Relaxed point defects in KTeBiO6 (P312)

Each is one defect in a periodic cell, named by the atoms that it adds and removes. Nearby atoms may have rearranged, and its site needn't be the most stable one. Unless it was free, the lattice is the bulk crystal's, which may come from another functional.

One O vacancy (Bi8K8O47Te8, charge +2), relaxed in r2SCAN:
71
Lattice="-5.4116 -9.3732 0 -10.8233 0 0 0 0 -11.8773" pbc="T T T"
O -6.58 -1.817 -10.153
O -11.659 -7.528 -10.05
O -6.396 -7.31 -10.069
O -9.077 -2.887 -10.083
O -1.113 -1.726 -10.078
O -8.775 -0.123 -10.064
O -3.861 -6.524 -9.953
O -9.202 -6.303 -9.969
O -11.501 -4.803 -10.02
O -3.641 -2.797 -9.987
O -3.344 -0.081 -10.032
Te -8.161 -1.609 -8.992
Bi -13.388 -7.902 -8.932
Bi -8.169 -7.772 -8.89
Te -10.821 -6.209 -8.889
Bi -10.838 -3.132 -8.917
Te -2.615 -1.486 -8.918
Bi -5.357 -2.844 -8.816
Te -5.319 -6.538 -8.716
O -4.913 -4.786 -8.159
O -7.201 -2.934 -7.872
O -7.335 -0.244 -7.89
O -1.921 -0.038 -7.852
O -9.911 -7.508 -7.763
O -12.409 -6.435 -7.793
O -10.21 -4.778 -7.752
O -1.77 -2.786 -7.782
O -9.67 -1.738 -7.816
O -6.899 -6.529 -7.656
O -4.192 -1.565 -7.722
O -15.147 -7.68 -7.634
K -10.851 -9.314 -5.803
K -13.484 -4.679 -5.841
K -8.166 -4.685 -5.832
K -10.837 -0.085 -5.805
O -11.783 -7.51 -4.097
O -6.352 -7.529 -4.1
O -9.275 -6.429 -4.108
O -3.857 -6.41 -4.099
O -11.465 -4.8 -4.1
O -6.064 -4.805 -4.106
O -9.07 -2.826 -4.088
O -3.661 -2.841 -4.101
O -6.569 -1.729 -4.092
O -1.164 -1.748 -4.095
O -8.768 -0.113 -4.088
O -3.36 -0.125 -4.1
Bi -13.549 -7.806 -2.96
Bi -8.13 -7.817 -2.977
Te -10.84 -6.247 -2.971
Te -5.429 -6.248 -2.971
Bi -10.842 -3.121 -2.959
Bi -5.435 -3.125 -2.969
Te -8.135 -1.556 -2.956
Te -2.728 -1.568 -2.965
O -9.9 -7.514 -1.842
O -4.496 -7.512 -1.832
O -12.405 -6.418 -1.835
O -7.001 -6.42 -1.844
O -10.212 -4.805 -1.837
O -4.809 -4.803 -1.828
O -7.202 -2.833 -1.827
O -1.794 -2.838 -1.832
O -9.705 -1.732 -1.826
O -4.296 -1.74 -1.838
O -7.502 -0.112 -1.823
O -2.094 -0.121 -1.835
K -10.811 -9.361 -0.123
K -5.433 -9.356 -0.108
K -13.512 -4.695 -0.087
K -8.203 -4.692 -0.149

One O vacancy (Bi8K8O47Te8, charge +1, atomic moments summing to 0.8 μB), relaxed in r2SCAN:
71
Lattice="-5.4116 -9.3732 0 -10.8233 0 0 0 0 -11.8773" pbc="T T T"
O -3.483 -2.77 -10.248
O -6.622 -1.63 -10.221
O -9.085 -2.808 -10.11
O -3.303 -0.024 -10.085
O -11.678 -7.455 -10.029
O -11.452 -4.759 -10.02
O -1.065 -1.616 -10.044
O -8.807 -0.047 -10.012
O -6.395 -7.229 -9.929
O -9.179 -6.285 -9.905
O -3.891 -6.436 -9.789
Bi -5.391 -3.085 -9.197
Te -8.107 -1.566 -8.993
Te -2.684 -1.526 -9
Bi -13.391 -7.86 -8.878
Te -10.813 -6.16 -8.856
Bi -10.817 -3.06 -8.919
Bi -8.185 -7.796 -8.823
Te -5.332 -6.542 -8.509
O -7.17 -2.896 -7.969
O -4.317 -1.744 -7.989
O -1.806 -2.822 -7.853
O -12.406 -6.371 -7.763
O -4.997 -4.844 -7.84
O -9.64 -1.7 -7.809
O -7.341 -0.187 -7.845
O -2.083 -0.128 -7.795
O -9.948 -7.49 -7.73
O -10.205 -4.723 -7.732
O -15.126 -7.744 -7.535
O -6.926 -6.695 -7.464
K -8.089 -4.6 -5.917
K -2.705 -4.609 -5.907
K -5.373 -0.11 -5.921
K -10.888 -0.141 -5.848
O -11.742 -7.557 -4.138
O -6.309 -7.543 -4.091
O -9.235 -6.414 -4.132
O -3.835 -6.39 -4.095
O -11.473 -4.816 -4.121
O -6.062 -4.813 -4.079
O -9.085 -2.844 -4.084
O -3.681 -2.836 -4.088
O -6.586 -1.751 -4.091
O -1.18 -1.771 -4.09
O -8.793 -0.134 -4.1
O -3.349 -0.131 -4.102
Bi -13.527 -7.824 -3.009
Bi -8.103 -7.818 -2.997
Te -10.819 -6.268 -3.019
Te -5.403 -6.251 -2.956
Bi -10.859 -3.142 -2.958
Te -8.151 -1.571 -2.956
Te -2.739 -1.574 -2.951
Bi -5.446 -3.125 -2.946
O -9.878 -7.524 -1.878
O -12.379 -6.451 -1.88
O -10.208 -4.829 -1.861
O -4.452 -7.51 -1.833
O -6.978 -6.437 -1.832
O -4.794 -4.8 -1.808
O -7.226 -2.851 -1.822
O -1.813 -2.86 -1.827
O -9.726 -1.737 -1.831
O -4.312 -1.719 -1.827
O -7.499 -0.122 -1.847
O -2.075 -0.127 -1.845
K -10.813 -9.296 -0.083
K -5.422 -9.314 -0.054
K -13.453 -4.789 -0.057
K -8.247 -4.704 -0.099

One Bi vacancy (Bi7K8O48Te8, charge -5), loosely relaxed in r2SCAN:
71
Lattice="-5.4116 -9.3732 0 -10.8233 0 0 0 0 -11.8773" pbc="T T T"
K -8.115 -4.684 -11.762
K -16.13 -9.305 -11.736
K -10.94 -9.326 -11.738
K -13.519 -4.809 -11.738
O -11.667 -7.475 -10.143
O -3.918 -6.38 -10.136
O -11.467 -4.761 -10.057
O -6.511 -1.76 -10.06
O -8.745 -0.211 -10.147
O -6.374 -7.556 -10.048
O -9.252 -6.36 -10.005
O -6.087 -4.842 -10.009
O -9.009 -2.865 -10.011
O -3.637 -2.842 -10.034
O -1.137 -1.727 -10.034
O -3.354 -0.117 -10.032
Bi -8.119 -7.751 -8.91
Te -10.955 -6.321 -8.912
Te -5.279 -6.331 -8.905
Bi -10.777 -3.154 -8.911
Bi -5.464 -3.159 -8.911
Te -2.709 -1.563 -8.91
Te -8.118 -1.416 -8.919
O -9.859 -7.545 -7.767
O -6.975 -6.373 -7.808
O -10.138 -4.829 -7.814
O -4.768 -4.767 -7.766
O -7.238 -2.869 -7.819
O -1.778 -2.84 -7.785
O -9.728 -1.744 -7.776
O -4.282 -1.731 -7.787
O -2.068 -0.117 -7.786
O -4.544 -7.485 -7.682
O -12.313 -6.363 -7.686
O -7.471 -0.224 -7.687
K -16.129 -9.326 -6.082
K -10.923 -9.301 -6.084
K -13.539 -4.807 -6.082
K -8.118 -4.69 -6.058
O -11.727 -7.533 -4.094
O -6.323 -7.529 -4.103
O -9.255 -6.387 -4.098
O -3.848 -6.385 -4.092
O -11.486 -4.82 -4.096
O -6.081 -4.819 -4.097
O -9.024 -2.851 -4.097
O -3.605 -2.852 -4.097
O -6.554 -1.703 -4.098
O -1.136 -1.694 -4.096
O -8.79 -0.138 -4.089
O -3.379 -0.137 -4.097
Bi -13.531 -7.811 -2.974
Bi -8.119 -7.816 -2.971
Te -10.822 -6.248 -2.971
Te -5.417 -6.247 -2.972
Bi -10.828 -3.122 -2.969
Bi -5.409 -3.121 -2.97
Te -8.12 -1.565 -2.97
Te -2.706 -1.561 -2.97
O -4.514 -7.542 -1.856
O -12.39 -6.387 -1.852
O -7.457 -0.137 -1.851
O -9.92 -7.538 -1.846
O -6.982 -6.388 -1.843
O -10.16 -4.821 -1.843
O -4.755 -4.823 -1.844
O -7.215 -2.853 -1.843
O -1.809 -2.859 -1.845
O -9.683 -1.708 -1.839
O -4.274 -1.694 -1.844
O -2.035 -0.137 -1.844

One Bi vacancy (Bi7K8O48Te8, charge -3), loosely relaxed in r2SCAN:
71
Lattice="-5.4116 -9.3732 0 -10.8233 0 0 0 0 -11.8773" pbc="T T T"
K -8.113 -4.685 -11.751
K -16.139 -9.306 -11.716
K -10.932 -9.333 -11.719
K -13.522 -4.814 -11.713
O -11.691 -7.471 -10.126
O -6.383 -7.535 -10.053
O -3.907 -6.41 -10.097
O -11.449 -4.763 -10.058
O -6.521 -1.767 -10.057
O -8.72 -0.162 -10.116
O -9.265 -6.377 -10.024
O -6.066 -4.839 -10.024
O -9.018 -2.828 -10.036
O -3.638 -2.846 -10.032
O -1.135 -1.73 -10.033
O -3.35 -0.117 -10.033
Bi -8.123 -7.761 -8.912
Te -10.929 -6.31 -8.914
Te -5.31 -6.313 -8.903
Bi -5.452 -3.153 -8.907
Bi -10.78 -3.145 -8.911
Te -2.709 -1.565 -8.911
Te -8.122 -1.435 -8.92
O -9.858 -7.534 -7.766
O -6.97 -6.39 -7.793
O -10.165 -4.832 -7.8
O -4.789 -4.77 -7.757
O -7.225 -2.829 -7.798
O -1.773 -2.841 -7.788
O -9.717 -1.75 -7.772
O -4.282 -1.729 -7.787
O -2.069 -0.116 -7.792
O -4.532 -7.481 -7.705
O -12.329 -6.398 -7.72
O -7.499 -0.176 -7.721
K -16.138 -9.329 -6.1
K -10.921 -9.305 -6.103
K -13.539 -4.807 -6.104
K -8.118 -4.687 -6.072
O -11.739 -7.541 -4.087
O -6.334 -7.537 -4.093
O -9.244 -6.402 -4.092
O -3.838 -6.399 -4.087
O -11.476 -4.81 -4.091
O -6.073 -4.809 -4.093
O -9.038 -2.857 -4.092
O -3.619 -2.861 -4.091
O -6.544 -1.719 -4.092
O -1.127 -1.709 -4.089
O -8.779 -0.126 -4.087
O -3.372 -0.127 -4.091
Bi -13.53 -7.813 -2.973
Bi -8.119 -7.819 -2.97
Te -10.82 -6.251 -2.971
Te -5.415 -6.249 -2.971
Bi -10.826 -3.123 -2.969
Bi -5.407 -3.126 -2.971
Te -8.121 -1.568 -2.971
Te -2.707 -1.566 -2.97
O -4.497 -7.541 -1.857
O -12.398 -6.4 -1.857
O -6.991 -6.402 -1.85
O -10.163 -4.81 -1.851
O -7.198 -2.856 -1.851
O -4.286 -1.708 -1.85
O -7.461 -0.126 -1.857
O -2.041 -0.126 -1.85
O -9.903 -7.54 -1.848
O -4.758 -4.811 -1.848
O -1.793 -2.861 -1.849
O -9.693 -1.718 -1.845

One Bi vacancy (Bi7K8O48Te8, charge -1, atomic moments summing to 3.4 μB), loosely relaxed in r2SCAN:
71
Lattice="-5.4116 -9.3732 0 -10.8233 0 0 0 0 -11.8773" pbc="T T T"
K -10.921 -9.323 -11.766
K -13.421 -4.679 -11.833
K -8.209 -4.634 -11.822
K -10.645 -0.007 -11.74
O -3.94 -6.391 -10.281
O -6.452 -7.506 -10.19
O -11.393 -4.763 -10.075
O -6.124 -4.815 -10.076
O -3.696 -2.855 -10.051
O -11.735 -7.508 -9.978
O -9.241 -6.4 -10.033
O -9.101 -2.688 -10.013
O -1.172 -1.741 -10.023
O -3.406 -0.155 -10.033
O -6.614 -1.668 -9.934
O -14.231 -9.294 -9.611
Te -5.393 -6.328 -9.054
Bi -8.143 -7.828 -8.944
Te -10.857 -6.269 -8.907
Bi -5.472 -3.16 -8.912
Bi -10.848 -3.139 -8.877
Te -2.75 -1.59 -8.911
Te -8.176 -1.506 -8.77
O -15.158 -7.674 -8.216
O -4.75 -4.895 -7.89
O -6.878 -6.54 -7.81
O -12.367 -6.407 -7.838
O -10.159 -4.803 -7.786
O -1.835 -2.876 -7.788
O -4.318 -1.776 -7.771
O -2.086 -0.148 -7.802
O -9.822 -7.492 -7.746
O -7.231 -2.895 -7.746
O -9.725 -1.835 -7.633
O -7.508 -0.214 -7.542
K -5.325 -9.215 -6.083
K -13.537 -4.796 -6.056
K -10.767 -9.286 -5.987
K -8.114 -4.791 -5.999
O -11.749 -7.537 -4.09
O -6.344 -7.507 -4.086
O -9.246 -6.418 -4.081
O -3.846 -6.419 -4.102
O -11.471 -4.815 -4.11
O -6.046 -4.791 -4.086
O -9.015 -2.861 -4.111
O -3.604 -2.838 -4.097
O -6.526 -1.712 -4.107
O -1.111 -1.694 -4.108
O -8.762 -0.123 -4.103
O -3.34 -0.101 -4.078
Bi -13.534 -7.814 -2.97
Te -10.825 -6.251 -2.97
Te -5.408 -6.235 -2.957
Bi -10.812 -3.122 -3.01
Bi -5.384 -3.109 -2.972
Te -8.105 -1.567 -2.986
Te -2.684 -1.549 -2.971
Bi -8.109 -7.803 -2.936
O -10.183 -4.798 -1.861
O -7.172 -2.842 -1.858
O -1.757 -2.842 -1.865
O -9.675 -1.741 -1.858
O -9.903 -7.527 -1.831
O -4.487 -7.527 -1.838
O -12.4 -6.408 -1.849
O -6.984 -6.377 -1.833
O -4.741 -4.795 -1.837
O -4.26 -1.703 -1.846
O -7.484 -0.124 -1.839
O -2.02 -0.114 -1.837

One Bi vacancy (Bi7K8O48Te8, charge -2, atomic moments summing to 2.5 μB), loosely relaxed in r2SCAN:
71
Lattice="-5.4116 -9.3732 0 -10.8233 0 0 0 0 -11.8773" pbc="T T T"
K -8.118 -4.683 -11.779
K -16.122 -9.306 -11.719
K -10.939 -9.323 -11.725
K -13.524 -4.819 -11.721
O -6.393 -7.514 -10.067
O -11.42 -4.766 -10.074
O -6.537 -1.783 -10.065
O -11.733 -7.487 -10.026
O -9.256 -6.404 -10.04
O -3.878 -6.434 -10.015
O -6.054 -4.822 -10.042
O -3.631 -2.851 -10.031
O -9.04 -2.828 -10.043
O -1.136 -1.718 -10.033
O -8.724 -0.135 -10.008
O -3.362 -0.122 -10.031
Bi -8.119 -7.788 -8.911
Te -10.87 -6.273 -8.916
Te -5.364 -6.282 -8.911
Bi -10.803 -3.135 -8.913
Bi -5.438 -3.142 -8.91
Te -2.71 -1.564 -8.91
Te -8.118 -1.506 -8.908
O -9.846 -7.507 -7.757
O -4.489 -7.495 -7.809
O -12.359 -6.416 -7.815
O -6.974 -6.414 -7.78
O -10.179 -4.814 -7.785
O -4.812 -4.775 -7.755
O -7.202 -2.838 -7.78
O -1.784 -2.848 -7.789
O -9.702 -1.779 -7.755
O -4.284 -1.723 -7.788
O -7.504 -0.147 -7.799
O -2.06 -0.122 -7.788
K -16.126 -9.317 -6.098
K -10.928 -9.303 -6.099
K -13.538 -4.814 -6.099
K -8.119 -4.69 -6.042
O -11.747 -7.535 -4.092
O -6.334 -7.538 -4.093
O -9.245 -6.407 -4.09
O -3.839 -6.408 -4.093
O -11.477 -4.808 -4.094
O -6.066 -4.805 -4.092
O -9.043 -2.853 -4.091
O -3.623 -2.86 -4.092
O -6.543 -1.718 -4.095
O -1.127 -1.711 -4.092
O -8.768 -0.121 -4.095
O -3.369 -0.122 -4.093
Bi -13.53 -7.812 -2.972
Bi -8.117 -7.82 -2.97
Te -10.822 -6.249 -2.97
Te -5.415 -6.249 -2.971
Bi -10.831 -3.123 -2.97
Bi -5.408 -3.121 -2.972
Te -8.119 -1.565 -2.972
Te -2.707 -1.564 -2.971
O -6.991 -6.405 -1.85
O -10.17 -4.805 -1.85
O -4.76 -4.807 -1.85
O -7.194 -2.851 -1.85
O -4.288 -1.708 -1.851
O -7.469 -0.121 -1.85
O -9.901 -7.536 -1.848
O -4.487 -7.533 -1.848
O -12.398 -6.408 -1.848
O -1.791 -2.859 -1.849
O -9.694 -1.718 -1.85
O -2.043 -0.123 -1.85

One Te vacancy (Bi8K8O48Te7, charge -6), loosely relaxed in r2SCAN:
71
Lattice="-5.4116 -9.3732 0 -10.8233 0 0 0 0 -11.8773" pbc="T T T"
K -16.164 -9.278 -11.763
K -8.04 -4.788 -11.755
K -2.834 -4.685 -11.754
K -5.413 -0.003 -11.708
O -6.663 -7.525 -10.483
O -14.538 -6.687 -10.449
O -5.885 -4.536 -10.433
O -11.773 -7.554 -10.003
O -9.275 -6.35 -10.031
O -11.485 -4.796 -10.035
O -9.039 -2.854 -10.032
O -3.57 -2.851 -10.011
O -6.501 -1.726 -9.987
O -1.122 -1.71 -10.032
O -8.79 -0.165 -10.026
O -3.374 -0.084 -9.994
Bi -13.727 -7.691 -8.912
Bi -7.91 -7.687 -8.92
Te -10.82 -6.297 -8.916
Bi -5.408 -3.351 -8.89
Bi -10.823 -3.121 -8.91
Te -8.07 -1.532 -8.909
Te -2.751 -1.53 -8.907
O -9.874 -7.561 -7.835
O -12.366 -6.352 -7.801
O -10.158 -4.799 -7.791
O -1.78 -2.852 -7.783
O -7.254 -2.839 -7.789
O -9.703 -1.706 -7.79
O -4.312 -1.712 -7.817
O -2.019 -0.16 -7.801
O -7.453 -0.078 -7.825
O -14.986 -7.506 -7.364
O -7.135 -6.688 -7.371
O -4.95 -4.505 -7.328
K -10.822 -9.363 -6.109
K -5.47 -9.26 -6.063
K -2.77 -4.795 -6.064
K -7.987 -4.688 -6.063
O -11.722 -7.55 -4.094
O -6.312 -7.546 -4.081
O -9.25 -6.395 -4.09
O -3.84 -6.38 -4.082
O -11.492 -4.849 -4.096
O -6.087 -4.825 -4.083
O -8.994 -2.84 -4.103
O -3.612 -2.845 -4.102
O -6.535 -1.69 -4.099
O -1.155 -1.685 -4.1
O -8.777 -0.131 -4.095
O -3.386 -0.129 -4.092
Bi -13.528 -7.811 -2.969
Bi -8.115 -7.814 -2.965
Te -10.821 -6.258 -2.966
Te -5.411 -6.25 -2.969
Bi -10.819 -3.126 -2.969
Bi -5.409 -3.126 -2.976
Te -8.108 -1.559 -2.971
Te -2.709 -1.56 -2.971
O -4.512 -7.548 -1.857
O -6.982 -6.382 -1.854
O -4.74 -4.822 -1.857
O -9.921 -7.561 -1.844
O -12.387 -6.398 -1.838
O -10.152 -4.851 -1.836
O -7.203 -2.853 -1.848
O -1.826 -2.848 -1.843
O -9.659 -1.689 -1.838
O -4.281 -1.695 -1.847
O -7.437 -0.132 -1.844
O -2.043 -0.135 -1.843

One Te vacancy (Bi8K8O48Te7, charge -4), loosely relaxed in r2SCAN:
71
Lattice="-5.4116 -9.3732 0 -10.8233 0 0 0 0 -11.8773" pbc="T T T"
K -5.351 -9.266 -11.734
K -8.025 -4.785 -11.723
K -2.843 -4.698 -11.725
K -5.411 0.001 -11.69
O -6.631 -7.468 -10.44
O -14.607 -6.702 -10.427
O -5.82 -4.583 -10.431
O -11.796 -7.538 -10.011
O -9.282 -6.375 -10.04
O -11.487 -4.797 -10.034
O -9.038 -2.854 -10.029
O -3.581 -2.832 -10.025
O -6.509 -1.741 -9.998
O -1.119 -1.704 -10.025
O -8.781 -0.158 -10.027
O -3.351 -0.079 -10
Bi -13.713 -7.703 -8.906
Bi -7.937 -7.702 -8.915
Te -10.823 -6.287 -8.916
Bi -5.406 -3.327 -8.905
Bi -10.823 -3.122 -8.908
Te -8.08 -1.535 -8.907
Te -2.74 -1.539 -8.904
O -9.863 -7.547 -7.823
O -12.364 -6.371 -7.793
O -10.156 -4.802 -7.793
O -1.782 -2.856 -7.783
O -7.236 -2.831 -7.789
O -9.701 -1.709 -7.787
O -4.309 -1.74 -7.808
O -2.043 -0.156 -7.787
O -7.476 -0.072 -7.811
O -15.015 -7.43 -7.383
O -7.071 -6.689 -7.396
O -4.978 -4.581 -7.377
K -10.823 -9.366 -6.125
K -5.459 -9.25 -6.092
K -2.78 -4.793 -6.089
K -7.987 -4.694 -6.089
O -11.735 -7.543 -4.091
O -6.325 -7.546 -4.081
O -9.247 -6.398 -4.088
O -3.832 -6.395 -4.081
O -11.487 -4.816 -4.086
O -6.075 -4.811 -4.082
O -9.026 -2.857 -4.09
O -3.617 -2.852 -4.093
O -6.538 -1.709 -4.095
O -1.127 -1.706 -4.09
O -8.774 -0.126 -4.093
O -3.366 -0.123 -4.094
Bi -13.528 -7.813 -2.97
Bi -8.116 -7.812 -2.968
Te -10.821 -6.253 -2.967
Te -5.411 -6.25 -2.97
Bi -10.82 -3.126 -2.97
Bi -5.408 -3.125 -2.973
Te -8.113 -1.562 -2.971
Te -2.704 -1.562 -2.972
O -4.496 -7.546 -1.858
O -6.989 -6.394 -1.857
O -4.746 -4.81 -1.86
O -7.198 -2.852 -1.851
O -1.792 -2.857 -1.852
O -9.69 -1.707 -1.851
O -2.043 -0.127 -1.85
O -9.906 -7.545 -1.843
O -12.395 -6.4 -1.847
O -10.155 -4.814 -1.85
O -4.28 -1.709 -1.849
O -7.453 -0.125 -1.847

One Te vacancy (Bi8K8O48Te7, charge -2, atomic moments summing to 3.2 μB), loosely relaxed in r2SCAN:
71
Lattice="-5.4116 -9.3732 0 -10.8233 0 0 0 0 -11.8773" pbc="T T T"
K -10.766 -0.051 -11.852
K -2.803 -4.682 -11.769
K -10.791 -9.31 -11.74
K -7.949 -4.791 -11.709
O -6.715 -7.599 -10.52
O -4.023 -6.55 -10.317
O -5.648 -4.815 -10.23
O -3.603 -2.761 -10.07
O -6.551 -1.707 -10.062
O -8.82 -0.082 -10.051
O -11.873 -7.483 -10.033
O -9.296 -6.394 -10.001
O -11.499 -4.779 -10.039
O -9.053 -2.805 -10.05
O -1.123 -1.664 -10.007
O -3.341 -0.017 -9.965
Bi -5.42 -3.231 -8.973
Bi -13.765 -7.653 -8.937
Te -10.874 -6.267 -8.915
Bi -10.833 -3.106 -8.915
Te -8.112 -1.487 -8.932
Te -2.736 -1.514 -8.901
Bi -8.004 -7.697 -8.814
O -9.937 -7.512 -7.78
O -12.459 -6.342 -7.811
O -10.204 -4.794 -7.787
O -7.215 -2.785 -7.832
O -1.803 -2.848 -7.802
O -4.335 -1.761 -7.825
O -9.705 -1.687 -7.802
O -7.543 -0.004 -7.835
O -2.106 -0.152 -7.721
O -6.816 -6.667 -7.588
O -4.352 -7.418 -7.388
O -4.945 -4.434 -7.276
K -7.952 -4.751 -6.113
K -5.451 -0.019 -6.084
K -5.485 -9.367 -6.013
K -13.471 -4.72 -5.979
O -11.726 -7.559 -4.089
O -6.307 -7.558 -4.091
O -9.23 -6.423 -4.1
O -3.811 -6.424 -4.092
O -11.46 -4.832 -4.083
O -6.044 -4.82 -4.092
O -9.012 -2.878 -4.083
O -3.609 -2.873 -4.088
O -1.109 -1.753 -4.095
O -6.522 -1.728 -4.083
O -8.756 -0.142 -4.086
O -3.334 -0.143 -4.111
Bi -13.51 -7.83 -2.966
Bi -8.097 -7.83 -2.984
Te -10.8 -6.273 -2.966
Te -5.393 -6.265 -2.976
Bi -10.8 -3.152 -2.964
Bi -5.395 -3.139 -2.968
Te -8.099 -1.582 -2.963
Te -2.687 -1.581 -2.976
O -9.876 -7.564 -1.854
O -4.469 -7.55 -1.85
O -6.972 -6.419 -1.864
O -4.74 -4.823 -1.854
O -2.027 -0.138 -1.866
O -12.376 -6.424 -1.842
O -10.136 -4.832 -1.847
O -7.174 -2.866 -1.836
O -1.762 -2.865 -1.846
O -9.676 -1.74 -1.846
O -4.262 -1.729 -1.848
O -7.454 -0.138 -1.834

One Te vacancy (Bi8K8O48Te7, charge -5, atomic moments summing to 0.8 μB), loosely relaxed in r2SCAN:
71
Lattice="-5.4116 -9.3732 0 -10.8233 0 0 0 0 -11.8773" pbc="T T T"
K -8.021 -4.799 -11.762
K -2.811 -4.641 -11.782
K -5.341 -9.242 -11.745
K -5.458 -0.005 -11.729
O -6.659 -7.467 -10.453
O -5.77 -4.523 -10.506
O -14.452 -6.657 -10.448
O -9.299 -6.342 -10.053
O -11.758 -7.557 -9.956
O -11.5 -4.781 -10.009
O -3.551 -2.907 -9.956
O -9.038 -2.849 -10.044
O -6.485 -1.792 -10.005
O -1.128 -1.698 -10.013
O -3.432 -0.163 -10.001
O -8.75 -0.15 -10.037
Bi -7.976 -7.763 -9.044
Bi -13.702 -7.7 -8.87
Te -10.815 -6.266 -8.902
Bi -5.399 -3.355 -8.854
Bi -10.811 -3.104 -8.905
Te -2.749 -1.563 -8.882
Te -8.061 -1.536 -8.925
O -9.79 -7.524 -7.83
O -12.323 -6.366 -7.753
O -10.122 -4.782 -7.796
O -7.266 -2.852 -7.807
O -1.755 -2.845 -7.751
O -9.694 -1.681 -7.806
O -4.301 -1.748 -7.78
O -7.411 -0.1 -7.844
O -2.047 -0.135 -7.819
O -14.98 -7.493 -7.362
O -5.089 -4.622 -7.357
O -7.212 -6.728 -7.333
K -10.812 -9.355 -6.096
K -5.464 -9.27 -6.063
K -2.85 -4.815 -6.089
K -7.995 -4.611 -6.024
O -11.724 -7.554 -4.094
O -6.318 -7.542 -4.082
O -9.246 -6.397 -4.094
O -3.841 -6.386 -4.084
O -11.495 -4.847 -4.104
O -6.082 -4.82 -4.086
O -9.005 -2.837 -4.099
O -3.624 -2.836 -4.11
O -6.545 -1.694 -4.097
O -1.156 -1.682 -4.104
O -8.78 -0.126 -4.091
O -3.381 -0.114 -4.096
Bi -13.529 -7.81 -2.971
Bi -8.115 -7.808 -2.961
Te -10.822 -6.254 -2.973
Te -5.41 -6.247 -2.97
Bi -10.829 -3.125 -2.973
Bi -5.412 -3.121 -2.979
Te -8.117 -1.558 -2.966
Te -2.714 -1.554 -2.979
O -4.507 -7.539 -1.854
O -6.982 -6.38 -1.855
O -4.742 -4.813 -1.862
O -1.832 -2.843 -1.851
O -4.29 -1.686 -1.857
O -9.917 -7.552 -1.844
O -12.391 -6.399 -1.846
O -10.157 -4.844 -1.842
O -7.201 -2.849 -1.845
O -9.671 -1.691 -1.837
O -7.45 -0.127 -1.841
O -2.049 -0.128 -1.845

One Te vacancy (Bi8K8O48Te7, charge -7, atomic moments summing to 0.8 μB), relaxed in r2SCAN:
71
Lattice="-5.4116 -9.3732 0 -10.8233 0 0 0 0 -11.8773" pbc="T T T"
K -16.147 -9.289 -11.764
K -2.858 -4.662 -11.759
K -10.828 -9.364 -11.71
K -8.016 -4.794 -11.748
O -6.701 -7.568 -10.516
O -14.441 -6.732 -10.488
O -5.806 -4.525 -10.494
O -11.771 -7.558 -9.978
O -9.281 -6.345 -10.043
O -11.493 -4.786 -10.025
O -3.533 -2.887 -9.967
O -9.053 -2.842 -10.046
O -6.51 -1.711 -9.997
O -1.12 -1.691 -9.997
O -8.812 -0.155 -9.995
O -3.419 -0.125 -9.956
Bi -7.907 -7.702 -8.954
Bi -13.727 -7.69 -8.868
Te -10.812 -6.289 -8.916
Bi -5.426 -3.378 -8.929
Bi -10.819 -3.114 -8.902
Te -8.07 -1.53 -8.914
Te -2.756 -1.545 -8.871
O -9.862 -7.563 -7.849
O -12.342 -6.33 -7.79
O -10.124 -4.793 -7.804
O -7.275 -2.871 -7.829
O -1.764 -2.858 -7.75
O -4.321 -1.766 -7.792
O -9.7 -1.706 -7.781
O -2.037 -0.158 -7.779
O -7.429 -0.104 -7.82
O -7.184 -6.676 -7.38
O -14.939 -7.463 -7.324
O -5.044 -4.498 -7.294
K -10.807 -9.362 -6.11
K -5.457 -9.24 -6.07
K -2.811 -4.829 -6.075
K -7.974 -4.656 -6.052
O -11.719 -7.636 -4.065
O -6.32 -7.544 -4.078
O -9.229 -6.43 -4.097
O -3.836 -6.385 -4.076
O -11.524 -4.981 -4.123
O -6.082 -4.815 -4.077
O -8.865 -2.792 -4.132
O -3.674 -2.836 -4.127
O -6.462 -1.646 -4.07
O -1.261 -1.597 -4.144
O -8.742 -0.087 -4.111
O -3.46 -0.078 -4.076
Bi -13.519 -7.816 -2.971
Bi -8.128 -7.813 -2.966
Te -10.826 -6.287 -2.963
Te -5.411 -6.249 -2.969
Bi -10.823 -3.123 -2.984
Bi -5.408 -3.112 -2.973
Te -8.077 -1.541 -2.972
Te -2.741 -1.538 -2.989
O -9.923 -7.636 -1.866
O -4.507 -7.549 -1.864
O -6.988 -6.38 -1.863
O -4.737 -4.814 -1.866
O -4.353 -1.641 -1.884
O -7.368 -0.089 -1.871
O -12.416 -6.446 -1.826
O -10.145 -4.97 -1.808
O -7.148 -2.842 -1.831
O -1.953 -2.798 -1.835
O -9.559 -1.605 -1.817
O -2.07 -0.09 -1.845
